Relaxed crystal structures

Co2As (P4/nmm), relaxed in r2SCAN:
{"group": "P4/nmm", "origin": 2, "cell": {"a": 3.569, "c": 5.798}, "sites": [["Co", "2c", 0.25, 0.25, 0.3432], ["Co", "2a", 0.75, 0.25, 0], ["As", "2c", 0.25, 0.25, 0.7403]]}

VMnAs (P4/nmm), relaxed in r2SCAN:
{"group": "P4/nmm", "origin": 2, "cell": {"a": 3.723, "c": 6.461}, "sites": [["Mn", "2c", 0.25, 0.25, 0.3411], ["V", "2a", 0.75, 0.25, 0], ["As", "2c", 0.25, 0.25, 0.7308]]}

ZrMnAs (P4/nmm), relaxed in r2SCAN:
{"group": "P4/nmm", "origin": 2, "cell": {"a": 3.727, "c": 7.014}, "sites": [["Zr", "2c", 0.25, 0.25, 0.3537], ["Mn", "2a", 0.75, 0.25, 0], ["As", "2c", 0.25, 0.25, 0.7583]]}

HfMnAs (P4/nmm), relaxed in r2SCAN:
{"group": "P4/nmm", "origin": 2, "cell": {"a": 3.688, "c": 6.975}, "sites": [["Hf", "2c", 0.25, 0.25, 0.357], ["Mn", "2a", 0.75, 0.25, 0], ["As", "2c", 0.25, 0.25, 0.7563]]}
